Relaxed structures: P63/mmc Na3As(10-11) on Pca21 HfO2(100)

2 cells of Na3As(10-11) on 4 of HfO2(100), with [1-210] along [001]; the film is strained by +1.0% and +0.5% in the plane and −0.4% along its normal. The learned potential PET-MAD placed the film on the substrate, for up to three pairs of terminations. DFT then relaxed up to 6 Å on each side of the interface, with the rest of the substrate held and the rest of the film rigid, and the same atoms of each slab alone.

The interface (24 As, 56 Hf, 72 Na and 112 O atoms), relaxed in r2SCAN+rVV10:
264
Lattice="0 5.0371 0 -20.0587 0 0 0 0 56" pbc="T T F"
O -20.044 3.817 7.178
O -15.03 3.817 7.178
O -10.015 3.817 7.178
O -5 3.817 7.178
O -17.596 1.127 7.364
O -12.581 1.127 7.364
O -7.566 1.127 7.364
O -2.552 1.127 7.364
Hf -18.856 2.534 8.112
Hf -13.841 2.534 8.112
Hf -8.826 2.534 8.112
Hf -3.812 2.534 8.112
Hf -16.267 4.989 8.294
Hf -11.252 4.989 8.294
Hf -6.237 4.989 8.294
Hf -1.223 4.989 8.294
O -17.339 3.434 8.98
O -12.324 3.434 8.98
O -7.309 3.434 8.98
O -2.295 3.434 8.98
O -19.976 1.286 9.229
O -14.961 1.286 9.229
O -9.947 1.286 9.229
O -4.932 1.286 9.229
O -19.949 3.794 9.768
O -14.934 3.794 9.768
O -9.92 3.794 9.768
O -4.905 3.794 9.768
O -17.321 0.844 10.106
O -12.306 0.844 10.106
O -7.291 0.844 10.106
O -2.277 0.844 10.106
Hf -16.241 2.518 10.703
Hf -11.226 2.518 10.703
Hf -6.211 2.518 10.703
Hf -1.196 2.518 10.703
Hf -18.88 5.009 11.028
Hf -13.865 5.009 11.028
Hf -8.851 5.009 11.028
Hf -3.836 5.009 11.028
O -17.879 3.27 11.599
O -12.864 3.27 11.599
O -7.85 3.27 11.599
O -2.835 3.27 11.599
O -15.227 1.26 12.02
O -10.213 1.26 12.02
O -5.198 1.26 12.02
O -0.183 1.26 12.02
O -15.236 3.772 12.326
O -10.221 3.772 12.326
O -5.206 3.772 12.326
O -0.191 3.772 12.326
O -17.913 0.694 12.814
O -12.898 0.694 12.814
O -7.884 0.694 12.814
O -2.869 0.694 12.814
Hf -18.894 2.522 13.332
Hf -13.879 2.522 13.332
Hf -8.864 2.522 13.332
Hf -3.849 2.522 13.332
Hf -16.209 0.003 13.674
Hf -11.195 0.003 13.674
Hf -6.18 0.003 13.674
Hf -1.165 0.003 13.674
O -17.19 3.213 14.192
O -12.175 3.213 14.192
O -7.16 3.213 14.192
O -2.146 3.213 14.192
O -19.856 1.261 14.729
O -14.841 1.261 14.729
O -9.826 1.261 14.729
O -4.812 1.261 14.729
O -19.856 3.779 14.888
O -14.841 3.779 14.888
O -9.826 3.779 14.888
O -4.812 3.779 14.888
O -17.19 0.694 15.425
O -12.175 0.694 15.425
O -7.16 0.694 15.425
O -2.146 0.694 15.425
Hf -16.209 2.522 15.944
Hf -11.195 2.522 15.944
Hf -6.18 2.522 15.944
Hf -1.165 2.522 15.944
Hf -18.894 0.003 16.285
Hf -13.879 0.003 16.285
Hf -8.864 0.003 16.285
Hf -3.849 0.003 16.285
O -17.913 3.213 16.803
O -12.898 3.213 16.803
O -7.884 3.213 16.803
O -2.869 3.213 16.803
O -15.247 1.261 17.34
O -10.233 1.261 17.34
O -5.218 1.261 17.34
O -0.203 1.261 17.34
O -15.247 3.779 17.499
O -10.233 3.779 17.499
O -5.218 3.779 17.499
O -0.203 3.779 17.499
O -17.913 0.694 18.037
O -12.898 0.694 18.037
O -7.884 0.694 18.037
O -2.869 0.694 18.037
Hf -18.894 2.522 18.555
Hf -13.879 2.522 18.555
Hf -8.864 2.522 18.555
Hf -3.849 2.522 18.555
Hf -16.209 0.003 18.896
Hf -11.195 0.003 18.896
Hf -6.18 0.003 18.896
Hf -1.165 0.003 18.896
O -17.19 3.213 19.414
O -12.175 3.213 19.414
O -7.16 3.213 19.414
O -2.146 3.213 19.414
O -19.866 1.257 19.866
O -14.876 1.266 19.854
O -9.885 1.289 19.878
O -4.844 1.257 19.889
O -19.852 3.759 20.204
O -4.852 3.778 20.238
O -14.835 3.816 20.304
O -9.878 3.854 20.291
O -2.204 0.793 20.545
O -7.236 0.814 20.61
O -17.157 0.649 20.695
O -12.225 0.735 20.693
Hf -16.173 2.427 21.154
Hf -1.129 2.423 21.191
Hf -11.277 2.502 21.183
Hf -6.303 2.536 21.226
Hf -3.846 0.09 21.455
Hf -8.889 0.168 21.582
Hf -18.716 4.806 21.573
Hf -13.82 0.001 21.696
O -7.719 3.608 22.141
O -2.581 3.601 22.138
O -17.781 3.076 22.155
O -12.723 3.396 22.236
O -0.031 1.032 22.355
O -5.033 1.45 22.424
O -14.895 1.55 22.398
O -9.889 1.74 22.392
O -0.08 3.532 22.918
O -2.589 1.126 23.029
O -5.048 3.995 23.008
O -7.524 1.24 23.212
O -9.982 4.267 23.31
O -12.552 0.943 23.429
O -15.085 4.039 23.4
O -17.707 0.582 23.451
Hf -3.723 2.608 23.772
Hf -1.28 4.902 23.809
Hf -18.88 2.162 23.879
Hf -8.706 2.741 23.935
Hf -13.81 2.512 23.985
Hf -6.097 0.262 24.151
Hf -11.203 0.131 24.589
Hf -16.384 4.878 24.774
O -2.54 3.776 24.905
O -7.449 4.026 24.881
O -0.171 1.008 24.968
O -4.707 1.426 25.024
O -17.701 3.238 24.967
O -14.929 1.311 25.08
O -9.995 1.71 25.075
O -12.537 3.656 25.096
Na -13.767 0.019 26.687
Na -11.277 2.633 26.776
Na -3.756 2.574 26.906
Na -1.238 0.131 26.977
Na -8.018 4.916 27.01
Na -18.365 2.608 27.122
As -16.568 4.983 27.548
As -6.446 2.442 27.943
As -11.117 0.1 28.042
As -1.106 2.609 28.496
Na -15.63 2.481 28.648
Na -9.027 2.433 28.949
Na -5.646 4.989 28.998
Na -19.135 0.006 29.128
Na -13.698 0.009 29.753
Na -3.764 2.506 29.88
Na -1.866 0.017 30.248
Na -11.805 2.536 30.163
Na -9.705 5.034 30.826
Na -6.526 2.496 30.947
Na -16.532 5.019 30.869
Na -19.926 2.532 31.035
As -14.489 2.527 31.461
As -4.465 0 31.689
As -19.204 0.004 32.243
As -9.175 2.523 32.243
Na -13.867 0.004 32.895
Na -7.161 0.004 32.885
Na -17.19 2.523 32.885
Na -3.838 2.523 32.895
Na -1.827 0.004 33.533
Na -11.857 2.522 33.533
Na -9.905 0.006 34.198
Na -19.934 2.524 34.198
Na -17.923 0.004 34.836
Na -4.57 0.005 34.845
Na -14.6 2.524 34.845
Na -7.894 2.523 34.836
As -12.588 0.005 35.488
As -2.559 2.523 35.488
As -7.258 0.004 36.129
As -17.288 2.523 36.129
Na -15.274 0.004 36.77
Na -1.921 0.004 36.78
Na -11.951 2.523 36.78
Na -5.244 2.523 36.77
Na -9.94 0.004 37.418
Na -19.97 2.522 37.418
Na -18.018 0.006 38.083
Na -7.989 2.524 38.083
Na -12.683 0.005 38.731
Na -5.978 0.004 38.721
Na -16.007 2.523 38.721
Na -2.654 2.524 38.731
As -0.642 0.005 39.373
As -10.672 2.523 39.373
As -15.371 0.004 40.014
As -5.342 2.523 40.014
Na -10.034 0.004 40.665
Na -3.328 0.004 40.656
Na -13.357 2.523 40.656
Na -0.005 2.523 40.665
Na -18.053 0.004 41.304
Na -8.024 2.522 41.304
Na -6.072 0.006 41.968
Na -16.102 2.524 41.968
Na -14.091 0.004 42.606
Na -0.738 0.005 42.616
Na -10.767 2.524 42.616
Na -4.061 2.523 42.606
As -8.755 0.005 43.259
As -18.785 2.523 43.259
As -3.425 0.004 43.9
As -13.455 2.523 43.9
Na -11.427 0.003 44.533
Na -1.397 2.522 44.533
Na -18.12 0.004 44.574
Na -8.09 2.522 44.574
Na -6.037 0.003 45.327
Na -16.066 2.522 45.327
Na -14.146 0.006 45.709
Na -4.117 2.525 45.709
Na -8.924 0.002 46.341
Na -18.953 2.52 46.341
Na -2.245 0.004 46.537
Na -12.275 2.522 46.537
As -16.774 0.007 47.253
As -6.744 2.526 47.253
As -11.438 0.005 47.627
As -1.408 2.524 47.627
Na -20.023 0.006 48.517
Na -9.994 2.525 48.517
Na -6.87 0.009 48.632
Na -16.899 2.528 48.632
Na -14.034 0.004 48.759
Na -4.004 2.523 48.759

The strained slab of P63/mmc Na3As(10-11) alone (24 As and 72 Na atoms), relaxed in r2SCAN+rVV10:
96
Lattice="0 5.0371 0 -20.0587 0 0 0 0 35.84" pbc="T T F"
Na -13.904 0.113 6.92
Na -3.867 2.638 6.917
Na -0.99 0.128 7.038
Na -11.031 2.643 7.053
Na -7.898 0.105 7.208
Na -17.947 2.618 7.227
As -16.486 0.1 8.084
As -6.45 2.623 8.079
As -11.163 0.121 8.425
As -1.133 2.643 8.423
Na -5.602 0.103 9.165
Na -15.641 2.62 9.171
Na -8.983 2.597 9.334
Na -19.01 0.072 9.351
Na -13.777 0.108 9.976
Na -3.747 2.626 9.975
Na -1.836 0.101 10.346
Na -11.858 2.621 10.369
Na -9.83 0.095 11.1
Na -19.891 2.615 11.112
Na -6.479 2.622 11.146
Na -16.508 0.105 11.152
As -4.412 0.1 11.815
As -14.446 2.618 11.82
As -19.206 0.1 12.407
As -9.176 2.618 12.407
Na -7.162 0.099 13.049
Na -17.192 2.618 13.049
Na -13.869 0.1 13.059
Na -3.839 2.618 13.059
Na -1.829 0.099 13.697
Na -11.858 2.618 13.697
Na -9.907 0.101 14.362
Na -19.936 2.62 14.362
Na -17.925 0.1 15
Na -4.572 0.1 15.009
Na -14.601 2.619 15.009
Na -7.895 2.618 15
As -12.59 0.1 15.652
As -2.56 2.619 15.652
As -7.26 0.1 16.293
As -17.289 2.618 16.293
Na -15.275 0.099 16.934
Na -1.923 0.1 16.944
Na -11.952 2.618 16.944
Na -5.246 2.618 16.934
Na -9.942 0.099 17.582
Na -19.971 2.618 17.582
Na -18.02 0.101 18.247
Na -7.99 2.62 18.247
Na -12.685 0.1 18.895
Na -5.979 0.1 18.885
Na -16.009 2.618 18.885
Na -2.656 2.619 18.895
As -0.644 0.1 19.537
As -10.673 2.619 19.537
As -15.373 0.1 20.178
As -5.343 2.618 20.178
Na -10.036 0.1 20.829
Na -3.33 0.099 20.82
Na -13.359 2.618 20.82
Na -0.006 2.618 20.829
Na -18.055 0.099 21.468
Na -8.025 2.618 21.468
Na -6.074 0.101 22.133
Na -16.103 2.62 22.133
Na -14.092 0.1 22.77
Na -0.739 0.1 22.78
Na -10.769 2.619 22.78
Na -4.063 2.618 22.77
As -8.757 0.1 23.423
As -18.786 2.619 23.423
As -3.427 0.1 24.064
As -13.457 2.618 24.064
Na -18.121 0.099 24.738
Na -11.428 0.099 24.697
Na -8.092 2.618 24.738
Na -1.399 2.617 24.697
Na -6.038 0.098 25.491
Na -16.068 2.617 25.491
Na -14.148 0.102 25.873
Na -4.119 2.62 25.873
Na -8.926 0.097 26.505
Na -18.955 2.616 26.505
Na -2.247 0.099 26.702
Na -12.276 2.618 26.702
As -16.775 0.102 27.417
As -6.746 2.621 27.417
As -11.439 0.101 27.791
As -1.41 2.619 27.791
Na -20.025 0.102 28.681
Na -9.995 2.62 28.681
Na -6.871 0.105 28.796
Na -16.901 2.623 28.796
Na -14.035 0.1 28.923
Na -4.006 2.618 28.923

The interface (24 As, 56 Hf, 72 Na and 112 O atoms), relaxed in r2SCAN+rVV10:
264
Lattice="0 5.0371 0 -20.0587 0 0 0 0 56" pbc="T T F"
O -20.044 3.817 6.882
O -15.03 3.817 6.882
O -10.015 3.817 6.882
O -5 3.817 6.882
O -17.596 1.127 7.068
O -12.581 1.127 7.068
O -7.566 1.127 7.068
O -2.552 1.127 7.068
Hf -18.856 2.534 7.817
Hf -13.841 2.534 7.817
Hf -8.826 2.534 7.817
Hf -3.812 2.534 7.817
Hf -16.267 4.989 7.998
Hf -11.252 4.989 7.998
Hf -6.237 4.989 7.998
Hf -1.223 4.989 7.998
O -17.339 3.434 8.685
O -12.324 3.434 8.685
O -7.309 3.434 8.685
O -2.295 3.434 8.685
O -19.976 1.286 8.933
O -14.961 1.286 8.933
O -9.947 1.286 8.933
O -4.932 1.286 8.933
O -19.949 3.794 9.472
O -14.934 3.794 9.472
O -9.92 3.794 9.472
O -4.905 3.794 9.472
O -17.321 0.844 9.81
O -12.306 0.844 9.81
O -7.291 0.844 9.81
O -2.277 0.844 9.81
Hf -16.241 2.518 10.407
Hf -11.226 2.518 10.407
Hf -6.211 2.518 10.407
Hf -1.196 2.518 10.407
Hf -18.88 5.009 10.732
Hf -13.865 5.009 10.732
Hf -8.851 5.009 10.732
Hf -3.836 5.009 10.732
O -17.879 3.27 11.303
O -12.864 3.27 11.303
O -7.85 3.27 11.303
O -2.835 3.27 11.303
O -15.227 1.26 11.724
O -10.213 1.26 11.724
O -5.198 1.26 11.724
O -0.183 1.26 11.724
O -15.236 3.772 12.031
O -10.221 3.772 12.031
O -5.206 3.772 12.031
O -0.191 3.772 12.031
O -17.913 0.694 12.519
O -12.898 0.694 12.519
O -7.884 0.694 12.519
O -2.869 0.694 12.519
Hf -18.894 2.522 13.037
Hf -13.879 2.522 13.037
Hf -8.864 2.522 13.037
Hf -3.849 2.522 13.037
Hf -16.209 0.003 13.378
Hf -11.195 0.003 13.378
Hf -6.18 0.003 13.378
Hf -1.165 0.003 13.378
O -17.19 3.213 13.896
O -12.175 3.213 13.896
O -7.16 3.213 13.896
O -2.146 3.213 13.896
O -19.856 1.261 14.434
O -14.841 1.261 14.434
O -9.826 1.261 14.434
O -4.812 1.261 14.434
O -19.856 3.779 14.593
O -14.841 3.779 14.593
O -9.826 3.779 14.593
O -4.812 3.779 14.593
O -17.19 0.694 15.13
O -12.175 0.694 15.13
O -7.16 0.694 15.13
O -2.146 0.694 15.13
Hf -16.209 2.522 15.648
Hf -11.195 2.522 15.648
Hf -6.18 2.522 15.648
Hf -1.165 2.522 15.648
Hf -18.894 0.003 15.989
Hf -13.879 0.003 15.989
Hf -8.864 0.003 15.989
Hf -3.849 0.003 15.989
O -17.913 3.213 16.508
O -12.898 3.213 16.508
O -7.884 3.213 16.508
O -2.869 3.213 16.508
O -15.247 1.261 17.045
O -10.233 1.261 17.045
O -5.218 1.261 17.045
O -0.203 1.261 17.045
O -15.247 3.779 17.204
O -10.233 3.779 17.204
O -5.218 3.779 17.204
O -0.203 3.779 17.204
O -17.913 0.694 17.741
O -12.898 0.694 17.741
O -7.884 0.694 17.741
O -2.869 0.694 17.741
Hf -18.894 2.522 18.259
Hf -13.879 2.522 18.259
Hf -8.864 2.522 18.259
Hf -3.849 2.522 18.259
Hf -16.209 0.003 18.601
Hf -11.195 0.003 18.601
Hf -6.18 0.003 18.601
Hf -1.165 0.003 18.601
O -17.19 3.213 19.119
O -12.175 3.213 19.119
O -7.16 3.213 19.119
O -2.146 3.213 19.119
O -19.838 1.225 19.595
O -14.84 1.252 19.601
O -9.889 1.29 19.575
O -4.839 1.253 19.598
O -19.879 3.745 19.903
O -14.839 3.781 19.929
O -4.847 3.774 19.92
O -9.863 3.852 19.996
O -7.253 0.822 20.316
O -2.183 0.775 20.286
O -17.181 0.697 20.356
O -12.182 0.685 20.405
Hf -11.259 2.492 20.847
Hf -16.175 2.458 20.902
Hf -6.274 2.531 20.936
Hf -1.168 2.457 20.915
Hf -3.822 0.03 21.176
Hf -18.797 4.926 21.203
Hf -8.896 0.175 21.323
Hf -13.813 4.965 21.309
O -17.825 3.174 21.8
O -12.839 3.223 21.834
O -2.64 3.502 21.843
O -7.674 3.648 21.9
O -0.064 1.142 22.106
O -5.07 1.337 22.126
O -9.907 1.766 22.081
O -15.113 1.234 22.159
O -5.062 3.836 22.644
O -0.087 3.645 22.671
O -15.199 3.783 22.742
O -2.629 1.08 22.827
O -7.622 1.208 22.895
O -17.728 0.709 23.005
O -10.026 4.278 23.114
O -12.692 0.743 23.161
Hf -18.843 2.304 23.578
Hf -13.861 2.342 23.573
Hf -3.792 2.506 23.6
Hf -8.791 2.724 23.647
Hf -1.24 4.981 23.65
Hf -6.198 0.116 23.682
Hf -16.278 4.923 24.015
Hf -11.339 0.031 24.486
O -2.639 3.84 24.534
O -17.517 3.384 24.585
O -12.659 3.432 24.635
O -7.374 3.871 24.65
O -20.038 1.06 24.684
O -4.918 1.226 24.728
O -10.022 1.641 24.746
O -15.148 1.354 24.819
Na -3.333 0.002 26.439
Na -16.705 2.418 26.584
Na -13.143 2.572 26.675
Na -19.866 0.198 26.858
Na -9.704 2.188 26.893
Na -7.058 4.519 26.874
As -11.602 4.998 27.294
As -1.833 2.329 27.729
As -17.112 4.952 28.067
As -7.276 2.117 28.396
Na -19.234 2.499 28.9
Na -14.332 4.983 29.023
Na -4.445 2.288 29.133
Na -9.14 4.847 29.092
Na -11.666 2.385 29.231
Na -2.109 4.825 29.191
Na -16.309 2.402 29.946
Na -6.281 4.806 30.12
Na -18.374 4.91 30.803
Na -1.866 2.313 30.931
Na -8.261 2.32 31.002
Na -11.903 4.879 31.136
As -13.675 2.352 31.371
As -3.751 4.852 31.589
As -19.138 2.342 32.139
As -9.109 4.861 32.139
Na -11.123 2.342 32.781
Na -4.417 2.342 32.79
Na -14.446 4.861 32.79
Na -1.093 4.861 32.781
Na -16.456 2.341 33.429
Na -6.427 4.86 33.429
Na -8.379 2.344 34.093
Na -18.408 4.862 34.093
Na -13.713 2.343 34.741
Na -0.36 2.342 34.731
Na -10.39 4.861 34.731
Na -3.684 4.862 34.741
As -5.695 2.343 35.383
As -15.725 4.861 35.383
As -11.025 2.342 36.024
As -0.996 4.861 36.024
Na -16.362 2.342 36.676
Na -3.01 2.342 36.666
Na -13.039 4.861 36.666
Na -6.333 4.861 36.676
Na -8.343 2.341 37.314
Na -18.373 4.86 37.314
Na -0.265 2.344 37.979
Na -10.295 4.862 37.979
Na -12.306 2.342 38.617
Na -5.6 2.343 38.626
Na -15.63 4.862 38.626
Na -2.277 4.861 38.617
As -17.641 2.343 39.269
As -7.612 4.861 39.269
As -2.912 2.342 39.91
As -12.942 4.861 39.91
Na -14.956 2.342 40.551
Na -8.249 2.342 40.561
Na -18.279 4.861 40.561
Na -4.926 4.861 40.551
Na -0.23 2.341 41.199
Na -10.26 4.86 41.199
Na -12.211 2.344 41.864
Na -2.182 4.862 41.864
Na -17.546 2.343 42.512
Na -4.193 2.342 42.502
Na -14.223 4.861 42.502
Na -7.516 4.862 42.512
As -9.528 2.343 43.154
As -19.558 4.861 43.154
As -14.858 2.342 43.795
As -4.829 4.861 43.795
Na -6.706 2.337 44.305
Na -16.736 4.856 44.305
Na -0.221 2.342 44.37
Na -10.25 4.861 44.37
Na -12.271 2.335 45.14
Na -2.242 4.853 45.14
Na -16.526 2.332 46.139
Na -6.497 4.851 46.139
Na -9.385 2.34 46.238
Na -19.414 4.858 46.238
Na -4.194 2.341 46.269
Na -14.223 4.86 46.269
As -1.354 2.365 47.002
As -11.384 4.883 47.002
As -6.86 2.336 47.781
As -16.89 4.854 47.781
Na -18.888 2.35 48.385
Na -11.742 2.368 48.374
Na -8.859 4.869 48.385
Na -1.713 4.887 48.374
Na -15.826 2.33 49.054
Na -5.796 4.848 49.054

The strained slab of P63/mmc Na3As(10-11) alone (24 As and 72 Na atoms), relaxed in r2SCAN+rVV10:
96
Lattice="0 5.0371 0 -20.0587 0 0 0 0 35.84" pbc="T T F"
Na -12.837 2.327 6.533
Na -2.779 4.838 6.502
Na -16.947 2.328 7.206
Na -9.794 2.332 7.241
Na -19.815 4.834 7.247
Na -6.923 4.861 7.21
As -1.745 2.32 7.797
As -11.778 4.848 7.815
As -7.261 2.343 8.599
As -17.277 4.847 8.6
Na -4.426 2.327 9.246
Na -14.443 4.847 9.261
Na -19.296 2.313 9.391
Na -9.268 4.841 9.384
Na -2.143 4.85 9.446
Na -12.146 2.329 9.47
Na -16.363 2.329 10.405
Na -6.34 4.851 10.414
Na -8.384 2.328 11.239
Na -18.422 4.847 11.233
Na -1.971 2.334 11.291
Na -11.991 4.848 11.292
As -13.805 2.328 11.823
As -3.778 4.847 11.818
As -19.214 2.329 12.424
As -9.185 4.847 12.424
Na -11.199 2.328 13.065
Na -4.493 2.329 13.075
Na -14.522 4.847 13.075
Na -1.169 4.847 13.065
Na -16.532 2.328 13.713
Na -6.503 4.846 13.713
Na -8.454 2.33 14.378
Na -18.484 4.849 14.378
Na -13.789 2.329 15.026
Na -0.436 2.329 15.016
Na -10.466 4.847 15.016
Na -3.76 4.848 15.026
As -5.771 2.329 15.668
As -15.801 4.848 15.668
As -11.101 2.329 16.309
As -1.072 4.847 16.309
Na -16.438 2.329 16.96
Na -3.086 2.328 16.951
Na -13.115 4.847 16.951
Na -6.409 4.847 16.96
Na -8.419 2.328 17.599
Na -18.449 4.846 17.599
Na -0.341 2.33 18.263
Na -10.371 4.849 18.263
Na -12.382 2.329 18.901
Na -5.676 2.329 18.911
Na -15.705 4.848 18.911
Na -2.353 4.847 18.901
As -17.717 2.329 19.553
As -7.688 4.848 19.553
As -2.988 2.329 20.194
As -13.018 4.847 20.194
Na -15.031 2.328 20.836
Na -8.325 2.329 20.846
Na -18.355 4.847 20.846
Na -5.002 4.847 20.836
Na -0.306 2.328 21.484
Na -10.336 4.846 21.484
Na -12.287 2.33 22.149
Na -2.258 4.849 22.149
Na -17.622 2.329 22.796
Na -4.269 2.329 22.787
Na -14.298 4.847 22.787
Na -7.592 4.848 22.796
As -9.604 2.329 23.439
As -19.633 4.848 23.439
As -14.934 2.329 24.08
As -4.905 4.847 24.08
Na -6.782 2.324 24.589
Na -16.811 4.843 24.589
Na -0.297 2.329 24.655
Na -10.326 4.847 24.655
Na -12.347 2.321 25.424
Na -2.318 4.84 25.424
Na -16.602 2.319 26.423
Na -6.573 4.837 26.423
Na -9.461 2.326 26.523
Na -19.49 4.845 26.523
Na -4.27 2.327 26.553
Na -14.299 4.846 26.553
As -1.43 2.351 27.287
As -11.46 4.87 27.287
As -6.936 2.322 28.065
As -16.965 4.84 28.065
Na -18.964 2.337 28.669
Na -11.818 2.355 28.659
Na -8.935 4.855 28.669
Na -1.789 4.873 28.659
Na -15.902 2.316 29.338
Na -5.872 4.835 29.338
